Relaxed structures: P3121 GeO2(10-11) on Fm-3m RbH(110)

3 cells of GeO2(10-11) on 4 of RbH(110), with [2-1-1-3] along [1-1-2]; the film is strained by −1.2% and −2.8% in the plane and +1.2% along its normal. The learned potential PET-MAD placed the film on the substrate, for up to three pairs of terminations. DFT then relaxed up to 6 Å on each side of the interface, with the rest of the substrate held and the rest of the film rigid, and the same atoms of each slab alone.

The strained slab of P3121 GeO2(10-11) alone (54 Ge and 108 O atoms), relaxed in r2SCAN+rVV10:
162
Lattice="4.2148 5.9607 0 -12.6445 5.9607 0 0 0 33.6" pbc="T T F"
O -6.619 8.902 6.993
O -1.238 1.303 7.245
O -2.55 3.648 7.193
O 2.728 4.293 7.589
O -6.946 6.023 7.672
O -0.248 7.595 7.745
Ge -1.03 3.047 8.062
O -0.285 4.744 8.13
Ge -6.634 7.738 8.138
Ge 3.239 5.872 8.207
O -9.733 7.428 8.224
O -2.884 9.178 8.288
Ge -3.547 2.939 8.449
O 0.553 2.428 8.6
Ge -10.484 8.999 8.634
Ge -7.614 4.844 8.697
Ge -0.84 6.259 8.695
O -9.36 4.717 8.801
O -2.608 6.357 8.759
O -7.811 11.426 8.893
Ge -10.43 6.043 8.978
Ge -3.495 7.783 9.096
O -5.151 7.44 9.215
O -2.1 2.704 9.486
O -4.568 3.84 9.6
O 2.305 5.883 9.712
O -7.599 7.908 9.68
O -0.365 6.847 10.312
O -7.218 5.099 10.403
O -10.171 9.196 10.375
O -10.374 6.378 10.964
O -3.337 8.251 11.024
O -0.566 4.275 11.113
Ge -6.84 8.008 11.222
Ge -4.002 3.929 11.251
Ge 2.963 5.981 11.306
O -6.009 9.554 11.536
O -3.283 5.52 11.551
Ge -9.842 8.055 11.614
O -0.408 1.511 11.669
Ge -7.032 3.957 11.662
Ge -0.041 5.834 11.681
O -8.49 10.751 11.796
O -5.767 6.832 11.948
O -2.96 2.777 12.022
Ge -1.223 2.995 12.073
Ge -4.055 6.953 12.115
Ge -6.804 11.005 12.067
O -5.431 3.735 12.254
O 1.58 5.724 12.327
O -8.253 7.812 12.263
O -7.956 4.515 13.017
O -0.931 6.502 13.017
O -10.766 8.489 13.017
O -0.905 3.547 13.721
O -10.74 5.534 13.721
O -3.715 7.521 13.721
O -1.171 0.919 14.512
O -3.981 4.893 14.512
O -6.791 8.867 14.512
Ge -7.447 4.596 14.689
Ge -0.422 6.583 14.689
Ge -10.257 8.57 14.689
O -3.851 2.152 14.998
O -6.661 6.126 14.998
O -9.471 10.1 14.998
Ge -0.674 2.491 15.088
Ge -3.484 6.465 15.088
Ge -6.294 10.439 15.088
O -6.335 3.361 15.203
O 0.69 5.348 15.203
O -9.145 7.335 15.203
Ge -4.632 3.62 15.502
Ge 2.392 5.607 15.502
Ge -7.442 7.593 15.502
O 0.967 2.391 15.665
O -8.867 4.378 15.665
O -1.843 6.365 15.665
O -1.567 3.072 16.462
O -4.377 7.045 16.462
O -7.187 11.019 16.462
O -4.351 4.091 17.166
O 2.674 6.078 17.166
O -7.161 8.065 17.166
O 2.408 3.45 17.957
O -7.427 5.437 17.957
O -0.402 7.424 17.957
Ge -1.058 3.153 18.134
Ge -10.893 5.14 18.134
Ge -3.868 7.127 18.134
O -0.272 4.683 18.444
O -10.107 6.67 18.444
O -3.082 8.657 18.444
Ge -4.12 3.035 18.533
Ge 2.905 5.022 18.533
Ge -6.93 7.008 18.533
O 0.054 1.917 18.648
O -2.756 5.891 18.648
O -5.566 9.865 18.648
Ge -8.078 4.163 18.947
Ge -1.054 6.15 18.947
Ge -10.888 8.137 18.947
O -2.479 2.935 19.11
O -5.289 6.908 19.11
O -8.098 10.882 19.11
O -5.013 3.615 19.908
O 2.012 5.602 19.908
O -7.823 7.589 19.908
O -7.797 4.635 20.611
O -0.772 6.622 20.611
O -10.607 8.608 20.611
O -1.038 3.994 21.402
O -10.873 5.981 21.402
O -3.848 7.968 21.402
Ge -4.47 3.751 21.544
Ge 2.555 5.738 21.544
Ge -7.279 7.725 21.544
O -0.948 1.33 21.787
O -3.758 5.304 21.787
O -6.568 9.277 21.787
Ge -0.67 5.576 21.992
Ge -10.505 7.563 21.992
Ge -3.48 9.55 21.992
O -3.405 2.53 22.154
O -6.215 6.504 22.154
O -9.025 10.478 22.154
Ge -1.675 2.758 22.483
Ge -4.485 6.732 22.483
Ge -7.295 10.706 22.483
O -5.946 3.554 22.634
O 1.079 5.541 22.634
O -8.756 7.528 22.634
O 1.161 2.283 23.227
O -8.674 4.27 23.227
O -1.649 6.257 23.227
O -1.359 3.463 24.026
O -11.193 5.45 24.026
O -4.169 7.437 24.026
O -1.684 0.967 24.516
O -4.494 4.941 24.516
O -7.304 8.915 24.516
Ge -5.479 3.563 24.576
Ge 1.546 5.55 24.576
Ge -8.289 7.537 24.576
Ge 1.524 2.523 24.946
O 2.353 4.073 24.851
Ge -8.31 4.51 24.946
O -7.481 6.059 24.851
Ge -1.285 6.497 24.946
O -0.457 8.046 24.851
O -6.982 3.476 25.409
O 0.042 5.463 25.409
O -9.792 7.45 25.409
Ge -1.498 2.481 25.557
Ge -4.308 6.455 25.557
Ge -7.118 10.429 25.557
O 0.215 2.336 26.009
O -2.595 6.31 26.009
O -5.405 10.284 26.009
O -2.613 2.911 26.685
O -5.423 6.885 26.685
O -8.233 10.858 26.685
